Relaxed structures: Zr3Sc on amorphous Al2O3

The learned potential PET-MAD made the oxide and the electrode by melting and quenching. DFT then relaxed the atoms toward forces of 0.1 eV/Å.

A periodic stack of oxide and electrode (Al58O87Sc13Zr38), relaxed in r2SCAN:
196
Lattice="10.5 0 0 0 10.5 0 0 0 26.2958" pbc="T T T"
O 8.169 2.67 0.155
O 5.8 6.681 0.236
Al 4.142 1.383 0.343
O 2.747 2.443 0.341
Al 1.906 6.259 0.322
Al 0.96 2.91 0.441
Al 7.889 10.178 0.401
O 8.271 8.354 0.512
O 8.531 5.725 0.597
O 0.307 6.703 0.885
O 0.536 1.147 1.084
Al 4.644 5.638 1.234
Al 6.787 7.758 1.24
O 10.125 3.713 1.347
O 1.967 9.048 1.479
O 6.383 9.467 1.527
O 8.585 0.651 1.729
O 3.052 6.221 1.785
O 5.006 1.479 1.879
Al 8.73 2.481 1.885
Al 9.981 5.421 1.901
O 5.363 4.563 2.372
Al 10.287 0.59 2.627
O 7.397 3.341 2.638
Al 5.697 0.023 2.733
O 6.416 6.89 2.735
Al 5.699 2.771 3.074
Al 7.154 5.1 3.086
Al 1.374 9.1 3.073
O 10.031 9.33 3.093
O 0.747 5.555 3.216
O 8.822 5.739 3.219
O 9.748 2.084 3.406
Al 2.321 6.239 3.478
O 1.419 0.306 3.592
O 6.366 1.132 3.916
O 4.988 9.319 3.884
Al 5.949 7.797 4.173
O 1.962 7.857 4.172
O 4.656 3.198 4.45
Al 9.044 8.946 4.501
Al 10.094 5.856 4.578
O 6.681 4.811 4.744
O 3.108 5.253 4.683
Al 4.879 5.019 4.941
O 7.447 8.29 4.873
Al 9.678 2.655 5.064
O 9.932 7.612 5.189
Al 1.68 0.653 5.29
O 5.015 6.841 5.258
O 9.722 4.356 5.416
O 3.463 0.879 5.459
Al 4.568 10.003 5.51
Al 7.078 1.015 5.551
O 8.624 10.304 5.622
O 8.053 2.442 5.685
O 0.4 1.69 5.936
Al 4.081 2.569 6.042
O 0.936 5.995 5.981
Al 1.09 7.818 5.987
Al 6.843 3.733 6.224
O 1.188 9.675 6.192
Al 2.28 4.857 6.306
O 6.147 10.178 6.314
O 5.815 2.118 6.625
O 5.149 4.509 6.641
O 3.887 8.858 6.6
Al 7.443 8.977 6.642
Al 4.721 7.312 7.039
Sc 10.085 0.261 7.387
Sc 9.775 4.966 7.429
O 6.509 7.673 7.448
O 7.833 4.428 7.492
O 8.577 9.37 8.024
Zr 2.483 9.288 8.138
Zr 1.807 3.003 8.454
Sc 5.175 1.509 8.582
Zr 4.402 4.818 8.598
Zr 1.994 6.327 8.845
Al 7.185 7.009 9.06
Sc 7.222 4.161 9.347
Zr 10.128 8.224 9.369
Sc 7.56 10.052 9.832
Zr 1.301 0.547 10.191
Zr 4.649 7.75 10.303
Zr 9.39 2.281 10.358
Zr 9.698 5.531 10.549
Zr 3.819 3.013 10.744
Sc 4.363 0.112 11.56
Zr 6.637 2.28 11.692
Zr 2.015 8.522 11.68
Sc 1.041 3.317 11.835
Zr 7.535 7.57 11.796
Zr 5.717 5.216 11.915
Sc 2.763 5.707 11.889
Zr 9.681 9.796 11.996
Zr 8.51 4.524 13.175
Zr 6.955 10.157 13.219
Zr 10.493 6.91 13.261
Sc 1.685 0.644 13.359
Zr 4.701 8.057 13.447
Sc 3.75 3.24 13.683
Zr 9.222 1.788 13.805
Sc 0.819 4.058 14.742
Zr 6.558 2.64 14.884
Zr 2.764 6.177 14.981
Sc 7.744 7.358 15.08
Zr 9.821 9.601 15.135
Zr 4.376 0.473 15.204
Zr 5.582 5.361 15.201
Zr 2.293 8.917 15.732
Zr 7.086 0.01 16.192
Zr 1.571 1.404 16.322
Zr 0.099 6.71 16.343
Zr 8.639 4.244 16.39
Zr 5.078 8.202 16.538
Zr 3.804 3.494 16.992
Zr 9.43 1.361 17.357
Zr 0.835 4.175 17.829
Al 6.538 5.763 17.898
Zr 8.454 8.782 18.075
Zr 3.608 10.311 18.124
Sc 6.448 2.551 18.191
Zr 2.685 7.037 18.261
O 2.761 4.832 18.389
O 7.471 4.336 18.594
Zr 0.862 9.452 18.579
Al 10.363 6.638 19.108
O 4.608 3.264 19.173
O 6.304 6.632 19.44
Al 8.932 3.678 19.453
Al 5.214 8.228 19.683
O 8.959 7.415 19.769
O 10.28 4.923 19.873
O 1.197 7.696 19.943
O 6.972 8.999 19.853
Al 3.5 4.591 19.99
O 6.518 1.837 20.217
O 3.376 6.43 20.421
Al 6.58 0.078 20.497
Al 7.449 7.393 20.609
O 4.784 10.122 20.596
Al 5.283 2.913 20.897
O 2.118 4.022 21.002
O 8.636 3.322 21.145
O 4.86 4.572 21.235
Al 0.445 4.61 21.49
Al 2.017 7.109 21.493
O 5.546 7.655 21.527
O 3.863 2.054 21.603
Al 3.677 0.27 21.822
O 7.652 0.302 21.877
Al 7.723 2.114 22
Al 4.68 6.11 21.973
O 0.427 6.346 22.098
Al 2.182 2.644 22.216
O 1.949 0.732 22.324
O 7.986 7.366 22.308
O 6.123 2.675 22.639
O 0.512 3.205 22.567
O 2.237 8.594 22.661
O 3.152 6.311 22.867
Al 9.673 7.484 22.899
O 9.972 9.379 22.85
Al 6.366 7.84 23.162
Al 1.14 9.894 23.179
O 4.573 0.421 23.392
O 8.64 1.75 23.547
Al 4.632 2.204 23.462
O 5.798 6.142 23.504
Al 8.47 10.339 23.517
O 3.11 3.139 23.725
Al 9.927 2.933 23.897
Al 3.216 7.677 23.91
O 7.018 9.297 23.947
O 4.779 8.389 24.142
O 9.392 4.434 24.45
O 9.793 7.305 24.571
Al 5.41 9.983 24.684
O 1.378 10.036 24.985
O 0.426 2.196 25.139
Al 5.716 5.541 25.11
O 6.755 4.175 25.237
O 4.922 2.36 25.301
O 9.111 10.384 25.33
Al 3.098 3.708 25.401
Al 6.725 2.363 25.508
O 2.544 7.563 25.537
O 6.577 0.569 25.692
Al 0.136 0.575 25.762
Al 8.434 4.337 25.833
O 4.212 4.984 25.876
O 4.003 10.224 26.024
O 1.669 4.582 26.051
Al 9.4 7.156 26.18
Al 2.502 9.265 26.193

A periodic stack of oxide and electrode (Al58O87Sc13Zr38), relaxed in r2SCAN:
196
Lattice="10.5 0 0 0 10.5 0 0 0 26.6317" pbc="T T T"
O 2.006 1.541 0.301
O 6.839 2.408 0.288
Al 8.054 1.156 0.692
O 6.53 7.473 0.769
O 1.864 9.566 0.908
Al 1.895 7.802 0.975
O 3.842 7.902 1.238
O 0.067 2.991 1.294
O 4.865 3.535 1.258
Al 6.727 4.011 1.268
Al 10.427 9.735 1.279
Al 1.204 4.452 1.407
O 2.011 6.176 1.693
Al 2.188 0.602 1.757
O 0.153 8.022 1.799
O 8.845 0.216 2.008
O 10.176 5.146 2.205
O 7.746 3.274 2.525
O 6.45 5.338 2.487
Al 6.878 7.031 2.487
O 0.723 0.297 2.645
Al 9.485 3.552 2.571
Al 3.931 3.103 2.705
O 2.422 4.02 2.765
O 3.479 1.326 2.879
Al 10.167 6.753 2.889
Al 4.148 8.059 2.974
Al 2.409 5.702 3.328
O 8.457 7.106 3.281
O 5.873 8.258 3.32
Al 9.767 0.666 3.53
O 9.818 2.41 3.913
O 3.848 6.52 3.888
Al 6.839 4.21 4.016
O 3.384 9.265 4.016
O 5.031 3.509 4.062
O 1.004 6.435 4.109
Al 3.82 0.458 4.43
O 8.644 4.78 4.562
O 5.617 0.25 4.918
O 9.469 10.188 4.892
O 6.476 5.806 5.019
Al 8.138 6.515 5.04
Al 6.079 9.012 4.965
O 7.345 2.705 5.25
Al 9.028 3.211 5.286
O 2.59 2.939 5.361
Al 4.871 6.358 5.41
O 7.507 8.268 5.562
Al 4.189 3.484 5.661
O 9.655 7.156 5.78
Al 0.822 6.631 5.864
O 4.802 8.097 5.882
Al 9.117 8.896 5.945
O 3.09 0.221 6.047
Al 3.181 8.922 6.018
Al 6.451 1.437 6.092
O 4.183 5.092 6.351
O 1.734 8.044 6.43
Al 1.402 3.433 6.545
O 10.135 3.255 6.59
O 1.493 5.222 6.619
O 5.083 2.389 6.718
O 7.319 0.495 7.3
O 9.51 9.156 7.641
Al 2.933 0.86 7.791
O 1.904 2.409 7.946
Zr 3.053 5.827 8.161
Al 8.959 0.35 8.29
Sc 1.098 8.713 8.473
Sc 9.432 3.252 8.571
Sc 5.251 3.158 8.672
Zr 5.227 7.672 8.915
Zr 6.365 0.01 9.292
Zr 8.44 8.147 9.358
Sc 0.784 1.127 9.804
Zr 2.244 3.614 9.827
Zr 7.605 5.289 10.037
Zr 3.537 10.06 10.141
Zr 0.299 6.197 10.391
Zr 7.164 2.449 10.835
Zr 4.808 5.135 10.878
Zr 2.877 7.301 10.875
Zr 8.721 10.488 11.348
Zr 9.9 3.689 11.566
Sc 6.013 8.201 11.575
Zr 4.111 2.188 11.815
Zr 0.62 9.145 11.848
Zr 8.732 7.02 12.437
Zr 2.363 4.391 12.768
Zr 1.002 1.485 12.865
Zr 7.285 4.381 13.033
Sc 6.216 0.379 13.225
Sc 3.468 9.645 13.284
Zr 1.124 7.014 13.682
Sc 4.858 6.247 13.77
Zr 8.61 1.727 14.128
Zr 0.031 4.29 14.511
Zr 9.306 9.199 14.564
Zr 2.776 2.151 14.943
Zr 5.392 3.191 14.863
Zr 8.317 6.202 15.218
Zr 1.473 9.927 15.229
Zr 6.44 8.609 15.458
Zr 4.465 0.243 16.248
Zr 2.605 4.644 16.328
Zr 3.468 7.595 16.293
Zr 10.459 2.004 16.415
Sc 7.921 3.568 16.54
Zr 5.654 5.875 16.596
Zr 0.606 7.117 16.561
Zr 7.409 0.526 17.098
Zr 10.252 9.915 17.591
Sc 8.284 7.689 17.845
Zr 2.272 1.562 18.244
Sc 4.968 3.31 18.181
Al 2.475 9.116 18.203
Sc 9.983 5.078 18.453
Zr 5.438 8.682 18.538
O 6.657 0.134 19.007
Al 9.584 2.22 18.972
Sc 3.084 5.85 19.114
O 4.432 1.694 19.332
O 1.369 10.096 19.312
O 7.268 8.19 19.715
O 10.087 3.712 19.932
Al 8.148 9.916 20.001
O 9.501 0.936 20.218
O 4.481 4.203 20.164
O 2.117 2.288 20.311
Al 5.629 0.585 20.421
O 4.619 9.625 20.369
Al 8.017 6.711 20.508
O 4.494 6.893 20.531
Al 0.284 10.338 20.667
Al 3.827 2.603 20.826
Al 1.04 3.549 20.856
O 2.019 5.014 21.118
Al 5.272 5.431 21.127
O 9.579 9.106 21.119
O 6.997 5.303 21.179
O 7.175 0.029 21.435
Al 4.267 8.354 21.453
O 5.176 1.733 21.693
O 7.925 2.718 22.134
O 0.97 0.112 22.297
O 7.846 7.392 22.261
Al 7.888 4.37 22.42
O 0.5 3.022 22.492
O 2.874 8.557 22.522
O 3.429 3.101 22.572
Al 2.949 4.771 22.596
Al 7.573 1.17 22.73
Al 9.097 8.546 22.688
O 4.598 5.47 22.833
O 5.268 8.612 22.905
Al 0.252 1.448 23.24
O 9.335 5.088 23.209
Al 1.457 9.21 23.264
Al 4.734 2.07 23.404
Al 6.747 7.973 23.533
O 9.158 0.736 23.627
O 0.072 8.193 23.631
Al 0.293 4.28 23.699
O 3.789 0.65 23.914
O 1.839 5.166 23.926
Al 3.904 9.338 23.92
O 6.301 1.117 24.039
O 7.052 4.595 24.002
O 8.049 9.042 24.102
Al 5.39 5.154 24.456
O 1.192 1.65 24.693
O 4.841 3.41 24.85
O 2.262 9.546 24.788
O 6.326 6.871 24.883
Al 8.579 4.758 24.979
O 9.999 3.703 25.191
Al 8.83 10.348 25.221
Al 2.634 0.763 25.397
Al 10.402 7.727 25.368
O 4.931 9.049 25.406
Al 5.795 0.134 25.469
O 9.094 6.544 25.514
Al 2.381 5.601 25.595
O 4.123 6.075 25.634
O 1.446 7.101 25.971
Al 0.437 2.416 26.244
Al 7.502 6.674 26.209
O 9.906 9.214 26.174
O 4.47 1.005 26.298
O 9.49 1.243 26.276
O 7.328 10.392 26.275
Al 5.114 2.608 26.411
O 1.805 4.214 26.432
Al 4.911 7.571 26.429
O 7.487 4.944 26.549

A periodic stack of oxide and electrode (Al58O87Sc13Zr38), relaxed in r2SCAN:
196
Lattice="10.5 0 0 0 10.5 0 0 0 27.5369" pbc="T T T"
O 8.744 8.67 0.184
O 6.658 0.333 0.364
O 1.07 1.213 0.521
O 6.153 7.722 0.553
O 8.692 2.244 0.675
Al 6.798 6.131 0.749
Al 7.095 9.145 0.843
Al 9.806 7.42 0.864
Al 2.754 1.434 1.205
O 5.231 5.239 1.347
Al 3.654 6.224 1.284
Al 10.228 1.926 1.469
Al 2.322 8.883 1.505
O 8.376 6.588 1.692
Al 7.494 1.224 1.839
O 0.793 7.907 1.817
O 6.265 2.483 2.007
O 3.322 2.896 1.98
Al 4.989 3.603 2.307
O 2.344 5.377 2.272
O 3.541 7.794 2.284
O 2.663 10.49 2.295
O 7.264 9.853 2.519
O 9.193 1.143 2.773
O 0.671 2.74 2.812
Al 1.321 6.609 3.017
Al 2.385 3.678 3.347
Al 8.594 6.152 3.334
O 10.321 5.864 3.499
O 4.233 4.316 3.782
Al 2.534 0.328 4.037
Al 10.359 1.592 4.017
O 8.262 4.509 3.951
Al 3.872 7.987 4.149
Al 7.149 9.091 4.101
O 8.277 7.615 4.312
O 5.713 8.082 4.33
O 2.711 2.036 4.394
O 2.038 7.472 4.363
O 0.804 0.134 4.532
Al 10.138 4.445 4.656
O 1.459 4.43 4.849
O 3.578 9.667 4.828
O 5.449 2.071 4.97
O 9.978 2.699 5.313
Al 4.548 5.034 5.328
O 7.261 10.238 5.52
Al 7.656 4.458 5.64
O 4.065 6.733 5.567
Al 3.904 2.252 5.679
O 6.215 5.468 5.749
Al 6.7 1.442 5.918
O 9.189 5.415 6.024
Al 8.906 7.187 5.953
Al 5.801 7.304 6.007
O 10.408 8.058 5.979
Al 1.631 7.38 6.087
Al 0.499 9.735 6.067
O 3.652 3.911 6.378
O 7.571 2.921 6.459
Al 1.933 4.364 6.594
Al 3.659 9.774 6.745
O 2.011 9.019 6.75
O 3.567 1.04 6.896
O 7.446 7.607 6.862
O 5.181 8.785 6.929
O 10.258 0.407 7.043
Al 10.111 2.197 7.099
O 1.625 6.012 7.163
Al 6.799 9.685 7.392
O 1.084 3.156 7.509
O 6.229 0.964 7.589
Sc 7.572 2.463 8.579
Sc 4.427 1.334 8.88
Sc 7.874 7.641 9.014
Zr 9.661 0.133 9.218
Sc 1.063 6.488 9.216
Zr 4.559 8.394 9.335
Sc 0.884 2.805 9.601
Zr 2.058 9.723 9.555
Sc 6.889 10.29 10.191
Zr 3.798 5.017 10.522
Sc 8.35 4.998 11.022
Zr 6.151 2.78 11.091
Zr 10.005 8.117 11.295
Zr 5.859 7.183 11.427
Zr 4.339 10.247 11.721
Zr 0.82 0.386 11.884
Zr 8.958 1.944 11.913
Zr 3.276 2.589 11.853
Zr 0.827 4.904 11.854
Sc 2.554 7.762 11.894
Zr 7.794 9.576 12.888
Zr 5.662 4.655 13.275
Zr 8.046 6.786 13.548
Zr 6.281 1.314 13.694
Zr 3.021 5.396 13.673
Sc 0.88 2.646 14.086
Zr 8.592 3.874 14.141
Zr 2.535 10.075 14.186
Sc 5.109 8.05 14.276
Zr 10.258 8.96 14.419
Zr 0.244 6.061 14.792
Zr 3.716 2.439 14.951
Zr 9.034 1.078 15.215
Zr 7.607 9.002 15.94
Zr 6.472 3.026 16.176
Zr 2.55 7.774 16.206
Zr 4.877 0.066 16.316
Zr 4.787 5.528 16.259
Zr 7.963 5.995 16.514
Zr 1.625 1.087 16.729
Zr 2.021 4.285 16.771
Zr 9.449 3.262 17.249
Zr 5.281 8.093 17.797
Sc 10.28 9.263 17.821
Zr 4.209 2.419 18.086
Sc 7.442 0.781 18.245
Zr 0.163 6.14 18.198
Zr 6.226 5.051 18.83
Zr 2.675 9.594 18.842
O 8.644 2.312 18.874
Zr 3.086 6.381 18.888
Sc 8.343 7.531 19.301
O 9.83 6.305 20.321
O 7.383 0.647 20.54
Al 0.596 7.789 20.529
Al 8.867 9.996 20.461
O 2.839 0.193 20.591
Al 8.571 2.272 20.627
O 7.144 6.199 20.647
O 5.046 1.513 20.949
O 7.199 3.613 20.893
Al 1 0.416 20.989
O 3.825 6.275 20.973
Al 3.681 8.093 21.001
O 5.42 8.781 20.952
O 9.75 0.926 21.101
O 1.591 2.187 21.137
Al 8.589 5.148 21.148
O 9.598 3.643 21.291
O 8.099 8.614 21.26
Al 5.901 10.496 21.321
Al 3.305 1.796 21.387
Al 6.68 7.676 21.536
Al 5.698 3.053 21.617
O 3.976 3.582 21.588
Al 0.654 3.333 22.006
Al 3.265 5.097 22.169
O 1.428 4.925 22.305
O 0.684 7.627 22.478
O 1.145 10.289 22.722
O 8.911 5.849 22.813
O 3.395 8.255 22.774
Al 0.213 6.055 23.102
O 5.693 10.423 23.092
O 3.298 1.417 23.154
O 6.294 7.337 23.233
O 6.05 2.648 23.313
Al 1.77 8.722 23.496
O 0.657 2.617 23.633
O 4 5.577 23.668
Al 4.495 7.205 23.756
Al 1.74 0.998 23.889
Al 4.871 1.402 23.928
Al 7.657 6.405 23.998
O 6.916 5.039 24.684
Al 5.889 9.557 24.673
Al 5.96 3.652 24.804
O 0.289 5.373 24.776
O 2.283 9.894 24.91
O 1.948 7.42 24.997
O 4.347 2.979 25.061
Al 0.567 3.518 25.165
O 4.657 8.286 25.174
O 7.464 9.406 25.219
O 8.717 7.069 25.282
O 5.181 0.491 25.436
O 1.67 1.717 25.616
Al 8.897 8.845 25.906
O 10.313 9.824 25.906
O 9.524 3.698 26.03
Al 3.042 8.435 25.989
Al 3.043 2.783 26.147
Al 9.311 5.56 26.097
O 1.964 4.201 26.188
Al 1.621 6.047 26.151
O 6.609 2.735 26.288
Al 1.262 0.073 26.439
Al 5.616 1.344 26.895
Al 8.09 3.349 27.007
O 7.842 5.106 27.248
O 0.04 6.336 27.178
O 2.965 6.753 27.243
O 3.864 1.712 27.368
O 2.413 9.429 27.374

A periodic stack of oxide and electrode (Al58O87Sc13Zr38), relaxed in r2SCAN:
196
Lattice="10.5 0 0 0 10.5 0 0 0 26.5171" pbc="T T T"
O 5.674 3.14 0.104
O 8.439 3.227 0.054
O 8.522 0.423 0.239
O 9.479 5.926 0.214
Al 5.379 5.069 0.472
O 6.22 6.658 0.46
Al 7.976 7.09 0.486
O 4.125 8.404 0.729
O 4.847 0.632 0.894
O 3.623 4.99 0.914
O 1.263 6.264 1.019
Al 3.302 10.089 1.033
Al 2.597 7.515 1.076
Al 1.049 1.947 1.22
Al 7.067 3.1 1.151
O 7.477 8.584 1.44
Al 5.669 8.03 1.603
O 1.971 9.068 1.779
O 2.442 1.025 1.857
O 1.766 3.375 1.85
Al 8.549 0.699 1.966
O 6.493 4.537 1.956
Al 10.21 6.301 2.05
O 10.11 1.571 2.238
O 7.055 1.656 2.174
Al 2.379 5.009 2.319
O 8.41 6.457 2.348
Al 5.566 0.663 2.51
O 10.161 8.097 2.62
O 2.988 6.717 2.696
O 5.384 9.434 2.793
Al 8.424 8.417 2.991
Al 2.929 2.377 3.061
O 5.75 7.003 3.101
Al 6.984 5.742 3.162
O 0.562 5.287 3.257
Al 0.998 9.055 3.267
O 8.314 10.205 3.378
O 4.475 1.522 3.626
O 3.437 4.045 3.565
Al 0.103 1.511 3.939
O 0.424 10.32 4.35
O 1.686 2.176 4.393
Al 3.14 7.184 4.356
Al 5.852 8.531 4.35
O 7.607 7.945 4.508
O 1.799 8.267 4.626
O 7.559 5.149 4.733
O 9.302 1.61 5.048
Al 0.573 5.432 5.003
Al 7.763 0.573 5.074
O 6.094 10.218 5.068
O 2.428 5.77 5.221
Al 5.132 1.184 5.306
O 6.718 2.084 5.293
Al 3.614 4.416 5.28
O 4.475 7.845 5.279
O 10.097 6.897 5.403
Al 6.914 3.81 5.763
Al 8.204 6.812 5.803
O 5.176 4.061 5.955
Al 10.168 0.19 6.079
Al 2.122 2.034 6.148
Al 0.865 7.94 6.117
O 3.646 1.081 6.296
O 0.208 4.531 6.443
O 8.505 10.153 6.39
O 2.766 3.596 6.613
O 0.733 1.354 6.904
O 0.247 9.257 7.051
O 7.775 4.107 7.303
O 2.042 7.309 7.286
Sc 4.192 7.675 7.378
Al 9.552 4.445 7.818
Sc 1.857 5.261 7.9
Sc 4.489 3.312 7.994
Al 3.574 0.165 8.063
Zr 8.742 9.046 8.233
Zr 7.001 6.052 8.415
Sc 0.426 1.434 8.952
Zr 1.45 8.614 9.014
Zr 7.563 3.095 9.43
Zr 5.997 0.556 9.563
Zr 9.509 6.734 10.012
Zr 4.435 5.619 10.09
Zr 4.193 8.707 10.163
Zr 2.48 3.492 10.3
Zr 10.181 3.963 10.571
Zr 7.019 8.216 10.595
Zr 3.07 0.672 10.781
Zr 8.527 0.369 10.905
Zr 1.816 6.606 11.378
Zr 5.248 2.87 11.534
Zr 7.109 5.341 11.598
Zr 10.402 8.925 11.945
Zr 0.674 1.484 12.319
Zr 5.763 10.416 12.622
Zr 8.139 2.77 12.772
Zr 2.483 9.239 13.01
Zr 2.653 4.385 13.104
Sc 9.934 5.637 13.219
Sc 4.734 7.1 13.161
Zr 7.596 8.102 13.476
Sc 3.385 1.665 14.097
Zr 9.074 0.31 14.336
Sc 5.54 4.184 14.342
Zr 0.463 2.921 14.777
Zr 2.117 6.749 14.779
Zr 9.883 8.05 15.338
Zr 6.119 1.368 15.441
Zr 7.706 5.76 15.395
Sc 4.142 9.266 15.411
Zr 1.389 0.013 15.696
Zr 2.998 3.934 16.298
Zr 8.555 2.869 16.427
Zr 6.984 9.083 16.363
Zr 4.885 6.561 16.5
Zr 10.454 5.376 16.618
Zr 3.871 0.909 17.507
Zr 5.693 3.616 17.533
Sc 2.009 7.904 17.542
Sc 9.683 10.423 17.595
Sc 8.164 7.213 18.238
Zr 6.995 1.154 18.441
O 9.89 5.929 18.678
Al 9.13 4.21 18.92
Sc 4.99 8.877 18.916
O 10.451 0.38 19.481
Al 1.564 10.082 19.509
O 3.438 10.264 19.555
O 1.448 8.187 19.763
Al 4.191 2.163 19.953
Al 0.005 6.938 20.018
O 9.085 8.08 20.005
O 10.424 3.353 20.091
O 7.968 4.732 20.196
Al 9.686 1.737 20.254
O 7.933 2.026 20.264
O 1.518 5.846 20.34
O 5.41 3.468 20.486
O 6.633 7.309 20.74
O 2.88 3.312 20.773
Al 1.326 4.149 20.783
Al 2.584 7.152 20.941
O 4.06 8.368 21.044
Al 7.092 3.434 21.133
Al 7.917 8.553 21.248
O 1.8 10.428 21.395
Al 4.18 4.263 21.494
O 3.948 5.971 21.455
Al 7.957 6.006 21.522
O 9.767 6.125 21.483
Al 3.56 10.087 21.484
O 4.426 1.145 21.652
Al 5.202 7.178 21.778
O 7.47 10.07 21.827
O 9.818 1.245 22.02
O 6.887 4.856 22.36
O 1.103 4.485 22.542
Al 8.141 0.923 22.624
O 6.967 2.252 22.607
O 1.649 7.419 22.617
Al 0.84 0.64 22.659
O 8.095 7.51 22.72
Al 0.399 6.117 22.781
Al 5.263 2.011 22.959
O 4.691 3.699 23.095
O 3.596 9.366 23.346
O 5.601 6.887 23.467
O 1.549 1.994 23.624
Al 5.833 5.081 23.86
Al 0.851 3.584 24.007
Al 2.046 8.575 23.986
O 1.074 10.084 24.073
Al 7.176 7.432 24.238
O 8.483 0.647 24.375
O 10.17 5.929 24.36
O 5.104 1.136 24.5
O 9.686 3.299 24.521
Al 4.635 9.898 24.661
O 7.382 5.552 24.837
O 6.251 9.22 24.875
Al 1.896 1.009 25.095
O 1.612 4.628 25.285
Al 8.904 4.758 25.321
O 4.71 5.014 25.26
O 1.868 7.597 25.484
O 8.327 8.092 25.509
Al 7.859 9.827 25.486
Al 9.213 1.834 25.61
O 3.134 10.345 25.736
O 3.082 2.466 25.799
Al 0.751 6.209 25.778
Al 3.215 4.252 25.851
O 0.497 1.521 26.13
Al 4.682 1.815 26.104
